Relaxed surfaces of LaTaSi3 (P63/mmc)

Miller indices refer to the conventional cell with roughly a = 6.2 Å, c = 5.8 Å. A slab's termination, or an adsorbate's site, needn't be the most stable one. Unless it was free, the lattice is the bulk crystal's, which may come from another functional.

A (21-30) slab (20 La, 60 Si and 20 Ta atoms), relaxed in r2SCAN:
100
Lattice="11.6233 0 0 0 16.4207 0 0 0 27.9057" pbc="T T F"
Si 7.265 0.854 7.983
Si 1.476 15.955 7.958
Si 3.425 14.671 8.429
Si 11.165 14.657 8.41
La 7.277 3.524 9.304
Si 4.373 2.212 9.401
Si 10.178 2.211 9.43
La 1.464 3.521 9.378
Si 1.445 6.548 9.814
Si 7.304 6.605 9.834
Ta 5.822 16.412 9.897
Ta 8.724 16.417 9.889
Ta 0.027 0.209 10.047
Si 1.47 14.347 10.036
Ta 2.902 0.217 10.055
Si 4.381 4.412 10.23
Si 10.174 4.41 10.258
Si 7.278 14.284 10.328
La 4.366 12.952 10.715
La 10.186 12.973 10.699
La 1.458 9.329 11.301
La 7.283 9.351 11.334
Si 7.283 1.398 11.524
Si 4.383 7.998 11.536
Si 10.171 8 11.486
Si 1.454 1.524 11.665
Ta 2.933 5.87 11.835
Ta 5.824 5.855 11.84
Si 1.475 12.434 11.765
Si 7.27 12.475 11.829
Ta 8.739 5.848 11.87
Ta 11.613 5.865 11.861
Si 4.357 15.699 11.96
Si 10.192 15.717 11.957
Si 4.375 10.231 12.239
Si 10.18 10.237 12.213
Si 7.277 3.698 12.323
Si 1.466 3.775 12.409
La 4.385 2.31 12.566
La 10.169 2.343 12.618
La 1.465 15.268 13.202
La 7.274 15.248 13.283
Si 1.469 7.298 13.513
Si 7.274 7.288 13.518
Si 10.183 13.88 13.538
Si 4.368 13.879 13.558
Si 7.27 1.874 13.906
Si 4.366 5.1 13.855
Si 10.19 5.156 13.941
Ta 0.026 11.732 13.907
Ta 2.918 11.725 13.923
Ta 5.81 11.719 13.94
Ta 8.73 11.725 13.923
Si 1.47 1.93 13.992
Si 1.468 9.572 14.289
Si 7.277 9.571 14.309
Si 4.367 16.153 14.333
Si 10.186 16.162 14.329
La 4.372 8.183 14.645
La 10.186 8.202 14.563
La 7.291 4.687 15.229
La 1.452 4.72 15.281
Si 4.371 3.255 15.437
Si 10.183 3.332 15.524
Si 1.461 13.22 15.608
Si 7.28 13.214 15.633
Si 7.268 7.734 15.89
Si 1.48 7.751 15.886
Ta 0.012 1.175 16.006
Ta 2.904 1.16 16.011
Ta 5.847 1.164 15.986
Ta 8.721 1.182 15.977
Si 10.189 10.976 16.018
Si 4.362 11.016 16.082
Si 4.383 5.505 16.182
Si 10.177 5.632 16.322
Si 1.454 15.453 16.31
Si 7.289 15.451 16.361
La 4.378 14.121 16.546
La 10.177 14.1 16.512
La 1.471 10.498 17.132
La 7.274 10.478 17.148
Si 10.182 9.166 17.518
Si 1.455 2.618 17.616
Si 7.286 2.62 17.589
Ta 2.935 6.813 17.792
Ta 5.81 6.821 17.8
Si 4.366 9.104 17.811
Ta 0.014 7.039 17.949
Si 10.156 0.425 18.013
Si 4.391 0.482 18.032
Ta 8.736 7.034 17.957
Si 1.463 4.818 18.446
Si 7.282 4.819 18.417
La 4.373 3.509 18.468
La 10.183 3.505 18.542
Si 2.412 8.779 19.417
Si 6.295 8.793 19.437
Si 10.195 6.176 19.864
Si 4.361 7.495 19.888

A (21-30) slab with S added as an adsorbate (20 La, 1 S, 60 Si and 20 Ta atoms), relaxed in r2SCAN with the first 54 atoms held:
101
Lattice="11.6233 0 0 0 16.4207 0 0 0 27.9057" pbc="T T F"
Si 7.265 0.854 6.733
Si 1.476 15.955 6.708
Si 3.425 14.671 7.179
Si 11.165 14.657 7.16
La 1.464 3.521 8.128
La 7.277 3.524 8.054
Si 4.373 2.212 8.151
Si 10.178 2.211 8.18
Si 1.445 6.548 8.564
Si 7.304 6.605 8.584
Ta 5.822 16.412 8.647
Ta 8.724 16.417 8.639
Ta 0.027 0.209 8.797
Ta 2.902 0.217 8.805
Si 1.47 14.347 8.786
Si 4.381 4.412 8.98
Si 10.174 4.41 9.008
Si 7.278 14.284 9.078
La 10.186 12.973 9.449
La 4.366 12.952 9.465
La 1.458 9.329 10.051
La 7.283 9.351 10.084
Si 10.171 8 10.236
Si 7.283 1.398 10.274
Si 4.383 7.998 10.286
Si 1.454 1.524 10.415
Si 1.475 12.434 10.515
Ta 8.739 5.848 10.62
Ta 2.933 5.87 10.585
Ta 5.824 5.855 10.59
Ta 11.613 5.865 10.611
Si 7.27 12.475 10.579
Si 4.357 15.699 10.71
Si 10.192 15.717 10.707
Si 4.375 10.231 10.989
Si 10.18 10.237 10.963
Si 7.277 3.698 11.073
Si 1.466 3.775 11.159
La 4.385 2.31 11.316
La 10.169 2.343 11.368
La 7.274 15.248 12.033
La 1.465 15.268 11.952
Si 1.469 7.298 12.263
Si 7.274 7.288 12.268
Si 4.368 13.879 12.308
Si 10.183 13.88 12.288
Si 4.366 5.1 12.605
Si 1.47 1.93 12.742
Si 7.27 1.874 12.656
Si 10.19 5.156 12.691
Ta 0.026 11.732 12.657
Ta 2.918 11.725 12.673
Ta 5.81 11.719 12.69
Ta 8.73 11.725 12.673
Si 1.47 9.57 13.051
Si 7.276 9.572 13.057
Si 4.366 16.153 13.086
Si 10.19 16.162 13.081
La 10.19 8.209 13.313
La 4.367 8.187 13.394
La 1.452 4.728 14.024
La 7.291 4.689 13.978
Si 4.382 3.262 14.189
Si 1.463 13.247 14.218
Si 10.173 3.338 14.275
Si 7.279 13.215 14.387
Si 7.268 7.738 14.638
Si 1.48 7.756 14.636
Ta 5.847 1.16 14.737
Ta 8.721 1.178 14.728
Ta 0.012 1.196 14.752
Ta 2.904 1.182 14.757
Si 4.348 11.027 14.818
Si 10.206 10.983 14.757
Si 4.385 5.51 14.932
Si 10.175 5.637 15.072
Si 7.289 15.445 15.12
Si 1.453 15.486 15.064
La 4.346 14.122 15.328
La 10.21 14.094 15.292
La 7.278 10.484 15.894
La 1.478 10.566 15.939
Si 7.287 2.622 16.338
Si 10.187 9.177 16.267
Si 1.456 2.635 16.359
Ta 2.933 6.823 16.538
Ta 5.812 6.825 16.548
S 1.457 13.538 16.527
Si 4.362 9.111 16.565
Ta 0.013 7.05 16.695
Ta 8.738 7.044 16.703
Si 10.194 0.431 16.755
Si 4.358 0.49 16.775
La 4.372 3.514 17.217
Si 1.462 4.831 17.196
Si 7.286 4.824 17.161
La 10.18 3.504 17.29
Si 2.414 8.776 18.181
Si 6.302 8.798 18.183
Si 10.194 6.183 18.61
Si 4.366 7.498 18.629

A (21-30) slab with S added as an adsorbate (20 La, 1 S, 60 Si and 20 Ta atoms), relaxed in r2SCAN with the first 54 atoms held:
101
Lattice="11.6233 0 0 0 16.4207 0 0 0 27.9057" pbc="T T F"
Si 7.265 0.854 6.733
Si 1.476 15.955 6.708
Si 3.425 14.671 7.179
Si 11.165 14.657 7.16
La 1.464 3.521 8.128
La 7.277 3.524 8.054
Si 4.373 2.212 8.151
Si 10.178 2.211 8.18
Si 1.445 6.548 8.564
Si 7.304 6.605 8.584
Ta 5.822 16.412 8.647
Ta 8.724 16.417 8.639
Ta 0.027 0.209 8.797
Ta 2.902 0.217 8.805
Si 1.47 14.347 8.786
Si 4.381 4.412 8.98
Si 10.174 4.41 9.008
Si 7.278 14.284 9.078
La 10.186 12.973 9.449
La 4.366 12.952 9.465
La 1.458 9.329 10.051
La 7.283 9.351 10.084
Si 10.171 8 10.236
Si 7.283 1.398 10.274
Si 4.383 7.998 10.286
Si 1.454 1.524 10.415
Si 1.475 12.434 10.515
Ta 8.739 5.848 10.62
Ta 2.933 5.87 10.585
Ta 5.824 5.855 10.59
Ta 11.613 5.865 10.611
Si 7.27 12.475 10.579
Si 4.357 15.699 10.71
Si 10.192 15.717 10.707
Si 4.375 10.231 10.989
Si 10.18 10.237 10.963
Si 7.277 3.698 11.073
Si 1.466 3.775 11.159
La 4.385 2.31 11.316
La 10.169 2.343 11.368
La 7.274 15.248 12.033
La 1.465 15.268 11.952
Si 1.469 7.298 12.263
Si 7.274 7.288 12.268
Si 4.368 13.879 12.308
Si 10.183 13.88 12.288
Si 4.366 5.1 12.605
Si 1.47 1.93 12.742
Si 7.27 1.874 12.656
Si 10.19 5.156 12.691
Ta 0.026 11.732 12.657
Ta 2.918 11.725 12.673
Ta 5.81 11.719 12.69
Ta 8.73 11.725 12.673
Si 1.495 9.576 13.033
Si 7.288 9.577 13.077
Si 4.343 16.153 13.079
Si 10.188 16.156 13.075
La 4.4 8.177 13.347
La 10.211 8.198 13.326
La 7.283 4.687 13.99
La 1.475 4.727 14.067
Si 4.364 3.284 14.203
Si 10.182 3.309 14.256
Si 1.46 13.22 14.341
Si 7.272 13.196 14.399
Si 7.344 7.724 14.639
Si 1.59 7.768 14.629
Ta 5.818 1.148 14.701
Ta 8.711 1.162 14.711
Ta 0.008 1.171 14.775
Ta 2.894 1.174 14.792
Si 10.146 10.973 14.773
Si 4.348 11.053 14.823
Si 4.34 5.55 15.011
Si 10.203 5.574 15.053
Si 7.274 15.444 15.105
Si 1.456 15.451 15.065
La 4.374 14.115 15.295
La 10.175 14.082 15.254
La 7.245 10.436 15.947
La 1.425 10.505 15.876
Si 7.234 2.59 16.313
Si 4.3 9.145 16.253
Si 10.156 9.175 16.289
Si 1.387 2.624 16.419
Ta 5.883 6.896 16.548
Ta 0.01 7.111 16.513
Si 10.109 0.333 16.73
Ta 8.751 6.949 16.723
Si 4.429 0.421 16.759
Ta 2.953 6.932 16.796
Si 7.251 4.78 17.148
La 4.381 3.473 17.219
La 10.033 3.352 17.291
Si 1.135 4.936 17.405
Si 2.811 9.179 18.202
Si 7.318 8.292 18.356
Si 4.993 8.408 18.397
Si 10.762 5.974 18.535
S 2.789 5.363 18.739

A (21-30) slab with S added as an adsorbate (20 La, 1 S, 60 Si and 20 Ta atoms), relaxed in r2SCAN with the first 54 atoms held:
101
Lattice="11.6233 0 0 0 16.4207 0 0 0 27.9057" pbc="T T F"
Si 7.265 0.854 6.733
Si 1.476 15.955 6.708
Si 3.425 14.671 7.179
Si 11.165 14.657 7.16
La 1.464 3.521 8.128
La 7.277 3.524 8.054
Si 4.373 2.212 8.151
Si 10.178 2.211 8.18
Si 1.445 6.548 8.564
Si 7.304 6.605 8.584
Ta 5.822 16.412 8.647
Ta 8.724 16.417 8.639
Ta 0.027 0.209 8.797
Ta 2.902 0.217 8.805
Si 1.47 14.347 8.786
Si 4.381 4.412 8.98
Si 10.174 4.41 9.008
Si 7.278 14.284 9.078
La 10.186 12.973 9.449
La 4.366 12.952 9.465
La 1.458 9.329 10.051
La 7.283 9.351 10.084
Si 10.171 8 10.236
Si 7.283 1.398 10.274
Si 4.383 7.998 10.286
Si 1.454 1.524 10.415
Si 1.475 12.434 10.515
Ta 8.739 5.848 10.62
Ta 2.933 5.87 10.585
Ta 5.824 5.855 10.59
Ta 11.613 5.865 10.611
Si 7.27 12.475 10.579
Si 4.357 15.699 10.71
Si 10.192 15.717 10.707
Si 4.375 10.231 10.989
Si 10.18 10.237 10.963
Si 7.277 3.698 11.073
Si 1.466 3.775 11.159
La 4.385 2.31 11.316
La 10.169 2.343 11.368
La 7.274 15.248 12.033
La 1.465 15.268 11.952
Si 1.469 7.298 12.263
Si 7.274 7.288 12.268
Si 4.368 13.879 12.308
Si 10.183 13.88 12.288
Si 4.366 5.1 12.605
Si 1.47 1.93 12.742
Si 7.27 1.874 12.656
Si 10.19 5.156 12.691
Ta 0.026 11.732 12.657
Ta 2.918 11.725 12.673
Ta 5.81 11.719 12.69
Ta 8.73 11.725 12.673
Si 1.475 9.572 13.05
Si 7.271 9.571 13.07
Si 4.367 16.151 13.081
Si 10.186 16.161 13.072
La 10.186 8.187 13.305
La 4.371 8.18 13.398
La 1.45 4.716 14.03
La 7.293 4.686 13.978
Si 4.372 3.252 14.186
Si 10.181 3.323 14.278
Si 1.443 13.217 14.344
Si 7.293 13.209 14.37
Si 1.475 7.75 14.64
Si 7.272 7.734 14.644
Ta 5.846 1.158 14.733
Ta 8.722 1.166 14.724
Si 10.187 10.912 14.662
Ta 0.01 1.161 14.751
Ta 2.904 1.154 14.758
Si 4.361 11.025 14.839
Si 4.382 5.498 14.935
Si 10.177 5.62 15.064
Si 1.452 15.446 15.063
Si 7.288 15.441 15.114
La 4.377 14.122 15.291
La 10.175 14.077 15.33
La 1.426 10.524 15.923
La 7.323 10.508 15.942
Si 7.286 2.615 16.332
Si 10.182 9.104 16.254
Si 1.455 2.612 16.359
Ta 2.935 6.807 16.541
Ta 5.808 6.817 16.55
Si 4.363 9.107 16.552
Ta 0.014 7.009 16.697
Ta 8.736 7.006 16.703
Si 4.389 0.474 16.779
Si 10.161 0.467 16.773
S 10.193 11.529 16.884
La 4.371 3.492 17.218
Si 1.477 4.803 17.195
Si 7.266 4.805 17.165
La 10.182 3.509 17.301
Si 2.4 8.77 18.163
Si 6.289 8.796 18.181
Si 10.195 6.197 18.621
Si 4.356 7.509 18.629
